Relaxed structures: BaTiO3/K0.5Na0.5NbO3 on SrTiO3(001)

Each layer is strained to the substrate's lattice, and an alloy is one ordered cell. In a superlattice, the layers' middles were held while the interfaces relaxed.

A superlattice of the two layers (Ba11K7Na6Nb13O72Ti11), relaxed in r2SCAN:
120
Lattice="5.524 0 0 0 5.524 0 0 0 48.2515" pbc="T T T"
O 4.163 1.372 0.008
O 1.357 4.143 0.005
O 4.157 4.154 0.037
Ba 0.001 2.763 2.048
O 2.757 2.752 1.98
O 0.01 0.005 2.123
Ba 2.76 0.002 2.051
Ti 5.509 0.006 4.003
O 1.401 1.386 4.079
O 4.147 1.385 4.075
Ti 2.747 2.766 4.142
O 1.402 4.131 4.075
O 4.147 4.132 4.07
Ba 2.761 0.001 6.104
O 2.765 2.762 6.087
Ba 5.522 2.763 6.104
O 0.002 5.523 6.15
Ti 0 0 8.124
O 1.381 1.381 8.124
O 4.143 1.381 8.124
Ti 2.762 2.762 8.124
O 1.381 4.143 8.124
O 4.143 4.143 8.124
O 0 0 10.155
Ba 2.762 0 10.155
Ba 0 2.762 10.155
O 2.762 2.762 10.155
Ti 0 0 12.186
O 1.381 1.381 12.186
O 4.143 1.381 12.186
Ti 2.762 2.762 12.186
O 1.381 4.143 12.186
O 4.143 4.143 12.186
O 0 0 14.217
Ba 2.762 0 14.217
Ba 0 2.762 14.217
O 2.762 2.762 14.217
O 1.38 1.395 16.238
O 4.148 1.394 16.239
O 1.379 4.167 16.239
O 4.151 4.167 16.239
Ti 5.521 5.502 16.193
Ti 2.759 2.739 16.259
O 2.762 2.761 18.241
Ba 2.763 0.007 18.281
Ba 0.001 2.77 18.256
O 0.002 5.523 18.295
Ti 0.004 0.061 20.221
O 1.371 1.354 20.29
O 4.156 1.363 20.283
Ti 2.769 2.824 20.311
O 1.375 4.097 20.282
O 4.139 4.104 20.278
K 2.767 0.01 22.222
Ba 0.01 2.772 22.227
O 2.772 2.768 22.347
O 5.509 5.511 22.377
Nb 0.038 0.006 24.315
O 4.008 1.255 24.327
O 1.472 4.237 24.327
O 1.219 1.531 24.356
Nb 2.796 2.753 24.361
O 4.269 4.001 24.443
O 2.704 2.712 26.344
K 2.766 5.507 26.331
O 0.045 0.07 26.354
Na 5.514 2.709 26.379
O 4.353 3.938 28.218
O 4.036 1.243 28.34
Nb 2.692 2.765 28.346
O 1.559 4.289 28.334
Nb 5.449 5.493 28.312
O 1.25 1.528 28.46
K 2.723 0.028 30.327
O 2.906 2.839 30.324
Na 5.443 2.772 30.319
O 5.453 5.392 30.329
O 1.23 1.532 32.14
Nb 0 0 32.306
O 4.02 1.258 32.307
Nb 2.762 2.762 32.306
O 1.504 4.266 32.306
O 4.294 3.992 32.472
O 0.087 0.139 34.299
Na 0.032 2.73 34.299
O 2.622 2.676 34.299
K 2.788 5.498 34.299
O 4.294 3.992 36.127
Nb 0 0 36.293
O 4.02 1.258 36.292
Nb 2.762 2.762 36.293
O 1.504 4.266 36.293
O 1.23 1.532 36.459
K 2.736 0.026 38.286
O 2.902 2.848 38.286
Na 5.492 2.794 38.286
O 5.437 5.385 38.286
O 1.258 1.524 40.118
O 4.053 1.268 40.268
Nb 2.699 2.758 40.265
O 1.544 4.29 40.267
Nb 5.463 5.496 40.26
O 4.337 3.97 40.435
K 2.795 5.498 42.25
O 0.076 0.127 42.261
Na 0.051 2.729 42.27
O 2.638 2.694 42.256
O 4.287 3.99 44.136
Nb 0.087 0.033 44.227
O 3.958 1.221 44.248
Nb 2.845 2.756 44.243
O 1.498 4.294 44.249
O 1.161 1.595 44.356
O 2.803 2.801 46.225
O 5.486 5.462 46.242
K 2.772 0.009 46.281
Na 0.068 2.817 46.274
Ti 0.004 0.006 48.079
O 1.361 1.371 48.224
Nb 2.774 2.771 48.212
